Relaxed structures from a DFT study of rutile TiO2; (111) film strained 50% of the way to the lattice of MoO2

They can include metastable forms, forms that only their symmetry keeps from distorting, and reference structures, such as a clean host or a free molecule. Many lattices were held, and may come from another functional. Learned potentials proposed many of the starting structures, and made any amorphous part.

A crystal, started in the rutile structure (TiO2), loosely relaxed in PBEsol while clamped as a (111) film:
{"group": "C2", "cell": {"a": 6.498, "b": 6.674, "c": 2.929, "beta": 90.48}, "sites": [["O", "2b", 0, 0.1845, 0.5], ["O", "2b", 0, 0.7976, 0.5], ["O", "4c", 0.1947, 0.4937, 0.0019], ["Ti", "2a", 0, 0.0054, 0], ["Ti", "2b", 0, 0.5152, 0.5]]}

A crystal, started in the rutile structure (TiO2), relaxed in PBEsol while clamped as a (111) film:
{"group": "C2/c", "cell": {"a": 13.337, "b": 6.674, "c": 6.497, "beta": 118.62}, "sites": [["O", "8f", 0.0005, 0.2515, 0.0559], ["O", "8f", 0.1254, 0.4439, 0.8755], ["O", "8f", 0.1257, 0.0567, 0.8757], ["O", "8f", 0.2495, 0.2503, 0.6942], ["Ti", "4c", 0.25, 0.25, 0], ["Ti", "4e", 0, 0.2251, 0.75], ["Ti", "8f", 0.1251, 0.2733, 0.3752]]}

A crystal, started in the rutile structure (TiO2), relaxed in r2SCAN+rVV10 while clamped as a (111) film:
{"group": "C2/c", "cell": {"a": 13.367, "b": 6.669, "c": 6.489, "beta": 118.5}, "sites": [["O", "8f", 0.0005, 0.2517, 0.0558], ["O", "8f", 0.1255, 0.0563, 0.8754], ["O", "8f", 0.1256, 0.4442, 0.8757], ["O", "8f", 0.2495, 0.2503, 0.6944], ["Ti", "4c", 0.25, 0.25, 0], ["Ti", "4e", 0, 0.2258, 0.75], ["Ti", "8f", 0.1251, 0.2721, 0.3751]]}

A crystal, started in the rutile structure (TiO2), relaxed in LDA while clamped as a (111) film:
{"group": "C2/c", "cell": {"a": 13.223, "b": 6.623, "c": 6.448, "beta": 118.57}, "sites": [["O", "8f", 0.0006, 0.2509, 0.0555], ["O", "8f", 0.125, 0.444, 0.8751], ["O", "8f", 0.1259, 0.0551, 0.8758], ["O", "8f", 0.2494, 0.2503, 0.6946], ["Ti", "4c", 0.25, 0.25, 0], ["Ti", "4e", 0, 0.2272, 0.75], ["Ti", "8f", 0.1251, 0.2706, 0.3751]]}
